Relaxed structures: P-3m1 BaMg2P2(0001) on F-43m ZnTe(110)

10 cells of BaMg2P2(0001) on 6 of ZnTe(110), with [1-100] along [1-1-2]; the film is strained by −1.1% and −3.1% in the plane and +1.2% along its normal. The learned potential PET-MAD placed the film on the substrate, for up to three pairs of terminations. DFT then relaxed up to 6 Å on each side of the interface, with the rest of the substrate held and the rest of the film rigid, and the same atoms of each slab alone.

The interface (30 Ba, 60 Mg, 60 P, 54 Te and 54 Zn atoms), relaxed in r2SCAN+rVV10:
258
Lattice="4.303 6.0853 0 -17.2119 12.1707 0 0 0 56" pbc="T T F"
Te -2.155 4.4 7.542
Te 2.148 4.4 7.542
Te -10.761 10.485 7.542
Te -6.458 10.485 7.542
Te -2.155 10.485 7.542
Te -10.761 16.57 7.542
Zn -4.308 5.62 8.27
Zn -0.005 5.62 8.27
Zn -12.914 11.705 8.27
Zn -8.611 11.705 8.27
Zn -4.308 11.705 8.27
Zn -12.914 17.79 8.27
Zn -2.153 3.059 9.803
Zn 2.15 3.059 9.803
Zn -10.759 9.144 9.803
Zn -6.456 9.144 9.803
Zn -2.153 9.144 9.803
Zn -10.759 15.23 9.803
Te -0.003 1.528 9.907
Te -8.609 7.613 9.907
Te -4.306 7.613 9.907
Te -0.003 7.614 9.907
Te -12.912 13.699 9.907
Te -8.609 13.699 9.907
Te -2.151 4.547 12.011
Te 2.152 4.547 12.011
Te -10.757 10.633 12.011
Te -6.454 10.633 12.011
Te -2.151 10.633 12.011
Te -10.757 16.718 12.011
Zn -4.302 6.075 12.054
Zn 0.001 6.075 12.054
Zn -12.908 12.16 12.054
Zn -8.605 12.16 12.054
Zn -4.302 12.16 12.054
Zn -12.908 18.245 12.054
Te 0 1.521 14.177
Zn -2.151 3.043 14.177
Zn 2.151 3.043 14.177
Te -8.606 7.607 14.177
Te -4.303 7.607 14.177
Te 0 7.607 14.177
Zn -10.757 9.128 14.177
Zn -6.455 9.128 14.177
Zn -2.151 9.128 14.177
Te -12.909 13.692 14.177
Te -8.606 13.692 14.177
Zn -10.758 15.213 14.177
Zn 0 0 16.328
Te -6.454 4.564 16.328
Te -2.151 4.564 16.328
Te 2.151 4.564 16.328
Zn -8.606 6.085 16.328
Zn -4.303 6.085 16.328
Zn 0 6.085 16.328
Te -15.06 10.649 16.328
Te -10.758 10.649 16.328
Te -6.454 10.649 16.328
Zn -12.909 12.171 16.328
Zn -8.606 12.171 16.328
Te 0 1.521 18.48
Zn -2.151 3.043 18.48
Zn 2.152 3.043 18.48
Te -8.606 7.607 18.48
Te -4.303 7.607 18.48
Te 0 7.607 18.48
Zn -10.757 9.128 18.48
Zn -6.455 9.128 18.48
Zn -2.151 9.128 18.48
Te -12.909 13.692 18.48
Te -8.606 13.692 18.48
Zn -10.758 15.213 18.48
Te -6.447 4.57 20.638
Te -2.12 4.574 20.617
Te 2.181 4.608 20.589
Zn -4.292 6.091 20.628
Zn 0.019 6.1 20.61
Te -10.762 10.627 20.614
Te -6.447 10.676 20.588
Zn -12.907 12.128 20.563
Te -10.755 16.731 20.582
Zn 0.036 0.055 20.71
Zn -8.593 6.103 20.679
Zn -8.611 12.176 20.675
Te -12.892 13.734 22.635
Zn -10.645 15.068 22.589
Zn -1.972 2.992 22.723
Zn 2.182 3.117 22.727
Te -4.317 7.684 22.744
Te 0.08 7.705 22.697
Zn -10.836 9.037 22.69
Zn -6.495 9.229 22.758
Zn -2.146 9.194 22.848
Te -8.6 7.643 22.882
Te 0.129 1.478 22.95
Te -8.615 13.512 22.95
Zn 0.196 5.727 24.311
Zn -12.917 11.78 24.251
Zn -4.27 5.71 24.399
Te -10.734 16.57 24.704
Te -2.009 4.543 24.843
Te 2.381 4.522 24.935
Te -6.411 10.74 24.873
Te -10.883 10.422 24.958
Te -2.053 10.493 25.082
Zn -9.32 6.915 25.323
Zn -8.731 11.95 25.387
Zn -16.878 12.256 25.357
Mg -7.666 9.8 27.268
Mg -7.468 14.389 27.265
Mg -14.882 14.885 27.321
P -9.242 7.705 27.497
Mg -0.729 9.239 27.487
Mg -3.888 11.328 27.474
Mg -11.46 12.25 27.477
Mg -10.908 16.395 27.468
Mg -1.165 4.881 27.593
Mg 2.538 6.753 27.552
P -16.384 12.703 27.645
Mg -4.539 7.357 27.725
P -8.852 12.195 27.778
P -2.105 7.176 28.201
P -12.454 14.474 28.195
P -2.604 2.881 28.333
P 1.269 4.738 28.461
P -5.922 5.373 28.515
P -5.477 9.59 28.485
P -12.804 10.271 28.466
Ba -0.127 2.691 30.341
Ba -6.486 11.876 30.309
Ba -13.911 12.52 30.334
Ba -9.981 14.288 30.341
Ba -13.447 16.719 30.339
Ba -3.477 5.136 30.399
Ba 0.278 6.999 30.39
Ba -6.966 7.583 30.402
Ba -3.021 9.38 30.436
Ba -10.365 10.066 30.402
P -1.076 4.964 32.496
P 2.797 6.79 32.496
P -4.518 7.398 32.496
P -0.645 9.224 32.496
P -7.961 9.832 32.496
P -4.088 11.658 32.496
P -11.403 12.266 32.496
P -7.53 14.092 32.496
P -14.845 14.701 32.496
P -10.973 16.526 32.496
Mg -2.502 2.947 33.268
Mg 1.371 4.773 33.268
Mg -5.944 5.381 33.268
Mg -2.072 7.207 33.268
Mg -9.387 7.815 33.268
Mg -5.514 9.641 33.268
Mg -12.829 10.25 33.268
Mg -8.957 12.075 33.268
Mg -16.272 12.684 33.268
Mg -12.399 14.509 33.268
Mg -1.08 4.958 35.132
Mg 2.793 6.783 35.132
Mg -4.522 7.392 35.132
Mg -0.65 9.217 35.132
Mg -7.965 9.826 35.132
Mg -4.092 11.651 35.132
Mg -11.407 12.26 35.132
Mg -7.535 14.086 35.132
Mg -14.85 14.694 35.132
Mg -10.977 16.52 35.132
P -2.507 2.939 35.905
P 1.366 4.765 35.905
P -5.949 5.374 35.905
P -2.077 7.199 35.905
P -9.392 7.808 35.905
P -5.519 9.633 35.905
P -12.834 10.242 35.905
P -8.962 12.068 35.905
P -16.277 12.676 35.905
P -12.404 14.502 35.905
Ba -0.07 2.735 38.035
Ba -3.513 5.17 38.035
Ba 0.36 6.995 38.035
Ba -6.955 7.604 38.035
Ba -3.082 9.429 38.035
Ba -10.397 10.038 38.035
Ba -6.525 11.863 38.035
Ba -13.84 12.472 38.035
Ba -9.967 14.298 38.035
Ba -13.409 16.732 38.035
P -1.076 4.964 40.165
P 2.797 6.79 40.165
P -4.518 7.398 40.165
P -0.645 9.224 40.165
P -7.961 9.832 40.165
P -4.088 11.658 40.165
P -11.403 12.266 40.165
P -7.53 14.092 40.165
P -14.845 14.701 40.165
P -10.973 16.526 40.165
Mg -2.502 2.947 40.937
Mg 1.371 4.773 40.937
Mg -5.944 5.381 40.937
Mg -2.072 7.207 40.937
Mg -9.387 7.815 40.937
Mg -5.514 9.641 40.937
Mg -12.829 10.25 40.937
Mg -8.957 12.075 40.937
Mg -16.272 12.684 40.937
Mg -12.399 14.509 40.937
Mg -1.08 4.958 42.8
Mg 2.793 6.783 42.8
Mg -4.522 7.392 42.8
Mg -0.65 9.217 42.8
Mg -7.965 9.826 42.8
Mg -4.092 11.651 42.8
Mg -11.407 12.26 42.8
Mg -7.535 14.086 42.8
Mg -14.85 14.694 42.8
Mg -10.977 16.52 42.8
P -2.507 2.939 43.574
P 1.366 4.765 43.574
P -5.949 5.374 43.574
P -2.077 7.199 43.574
P -9.392 7.808 43.574
P -5.519 9.633 43.574
P -12.834 10.242 43.574
P -8.962 12.068 43.574
P -16.277 12.676 43.574
P -12.404 14.502 43.574
Ba -0.065 2.74 45.688
Ba -3.508 5.174 45.688
Ba 0.365 7 45.688
Ba -6.95 7.609 45.688
Ba -3.078 9.434 45.688
Ba -10.393 10.043 45.688
Ba -6.52 11.868 45.688
Ba -13.835 12.477 45.688
Ba -9.962 14.303 45.688
Ba -13.405 16.737 45.688
P -1.065 4.978 47.889
P 2.808 6.803 47.889
P -4.507 7.412 47.889
P -0.635 9.238 47.889
P -7.95 9.846 47.889
P -4.077 11.672 47.889
P -11.392 12.28 47.889
P -7.519 14.106 47.889
P -14.835 14.714 47.889
P -10.962 16.54 47.889
Mg -2.494 2.96 48.482
Mg 1.379 4.786 48.482
Mg -5.936 5.394 48.482
Mg -2.063 7.22 48.482
Mg -9.378 7.829 48.482
Mg -5.506 9.654 48.482
Mg -12.821 10.263 48.482
Mg -8.948 12.088 48.482
Mg -16.263 12.697 48.482
Mg -12.391 14.522 48.482

The strained slab of P-3m1 BaMg2P2(0001) alone (30 Ba, 60 Mg and 60 P atoms), relaxed in r2SCAN+rVV10:
150
Lattice="4.303 6.0853 0 -17.2119 12.1707 0 0 0 34.56" pbc="T T F"
Mg -1.075 4.936 6.823
Mg 2.797 6.761 6.823
Mg -4.518 7.37 6.823
Mg -0.645 9.196 6.823
Mg -7.96 9.804 6.823
Mg -4.087 11.63 6.823
Mg -11.402 12.238 6.823
Mg -7.529 14.064 6.823
Mg -14.844 14.672 6.824
Mg -10.972 16.498 6.823
P -2.502 2.917 7.423
P 1.37 4.743 7.423
P -5.944 5.351 7.423
P -2.072 7.177 7.423
P -9.387 7.785 7.423
P -5.514 9.611 7.423
P -12.83 10.219 7.423
P -8.956 12.046 7.423
P -16.272 12.655 7.423
P -12.399 14.48 7.423
Ba -0.062 2.717 9.609
Ba -3.504 5.151 9.609
Ba 0.368 6.977 9.609
Ba -6.947 7.585 9.609
Ba -3.074 9.411 9.61
Ba -10.389 10.019 9.61
Ba -6.516 11.845 9.609
Ba -13.831 12.454 9.609
Ba -9.959 14.279 9.609
Ba -13.401 16.713 9.61
P -1.059 4.957 11.741
P 2.813 6.782 11.741
P -4.502 7.391 11.741
P -0.629 9.217 11.741
P -7.944 9.825 11.741
P -4.072 11.651 11.741
P -11.387 12.259 11.741
P -7.514 14.085 11.741
P -14.829 14.693 11.741
P -10.956 16.519 11.741
Mg -2.486 2.94 12.513
Mg 1.387 4.765 12.513
Mg -5.928 5.374 12.513
Mg -2.055 7.2 12.513
Mg -9.371 7.808 12.513
Mg -5.498 9.634 12.513
Mg -12.813 10.242 12.513
Mg -8.94 12.068 12.513
Mg -16.255 12.677 12.513
Mg -12.383 14.502 12.513
Mg -1.064 4.95 14.376
Mg 2.809 6.776 14.376
Mg -4.506 7.385 14.376
Mg -0.633 9.21 14.376
Mg -7.949 9.819 14.376
Mg -4.076 11.644 14.376
Mg -11.391 12.253 14.376
Mg -7.518 14.078 14.376
Mg -14.833 14.687 14.376
Mg -10.961 16.513 14.376
P -2.491 2.932 15.149
P 1.382 4.758 15.149
P -5.933 5.366 15.149
P -2.061 7.192 15.149
P -9.376 7.801 15.149
P -5.503 9.626 15.149
P -12.818 10.235 15.149
P -8.945 12.06 15.149
P -16.26 12.669 15.149
P -12.388 14.494 15.149
Ba -0.054 2.728 17.28
Ba -3.496 5.162 17.28
Ba 0.376 6.988 17.28
Ba -6.939 7.596 17.28
Ba -3.066 9.422 17.28
Ba -10.381 10.031 17.28
Ba -6.508 11.856 17.28
Ba -13.823 12.465 17.28
Ba -9.951 14.29 17.28
Ba -13.393 16.724 17.28
P -1.059 4.957 19.41
P 2.813 6.782 19.41
P -4.502 7.391 19.41
P -0.629 9.217 19.41
P -7.944 9.825 19.41
P -4.072 11.651 19.41
P -11.387 12.259 19.41
P -7.514 14.085 19.41
P -14.829 14.693 19.41
P -10.956 16.519 19.41
Mg -2.486 2.94 20.182
Mg 1.387 4.765 20.182
Mg -5.928 5.374 20.182
Mg -2.055 7.2 20.182
Mg -9.371 7.808 20.182
Mg -5.498 9.634 20.182
Mg -12.813 10.242 20.182
Mg -8.94 12.068 20.182
Mg -16.255 12.677 20.182
Mg -12.383 14.502 20.182
Mg -1.064 4.95 22.045
Mg 2.809 6.776 22.045
Mg -4.506 7.385 22.045
Mg -0.633 9.21 22.045
Mg -7.949 9.819 22.045
Mg -4.076 11.644 22.045
Mg -11.391 12.253 22.045
Mg -7.518 14.078 22.045
Mg -14.833 14.687 22.045
Mg -10.961 16.513 22.045
P -2.491 2.932 22.819
P 1.382 4.758 22.819
P -5.933 5.366 22.819
P -2.061 7.192 22.819
P -9.376 7.801 22.819
P -5.503 9.626 22.819
P -12.818 10.235 22.819
P -8.945 12.06 22.819
P -16.26 12.669 22.819
P -12.388 14.494 22.819
Ba -0.049 2.733 24.933
Ba -3.492 5.167 24.933
Ba 0.381 6.993 24.933
Ba -6.934 7.601 24.933
Ba -3.061 9.427 24.933
Ba -10.376 10.036 24.933
Ba -6.504 11.861 24.933
Ba -13.819 12.47 24.933
Ba -9.946 14.295 24.933
Ba -13.388 16.729 24.933
P -1.049 4.971 27.134
P 2.824 6.796 27.134
P -4.491 7.405 27.134
P -0.618 9.23 27.134
P -7.933 9.839 27.134
P -4.061 11.664 27.134
P -11.376 12.273 27.134
P -7.503 14.099 27.134
P -14.818 14.707 27.134
P -10.946 16.533 27.134
Mg -2.477 2.953 27.727
Mg 1.395 4.779 27.727
Mg -5.92 5.387 27.727
Mg -2.047 7.213 27.727
Mg -9.362 7.821 27.727
Mg -5.489 9.647 27.727
Mg -12.805 10.256 27.727
Mg -8.932 12.081 27.727
Mg -16.247 12.69 27.727
Mg -12.374 14.515 27.727
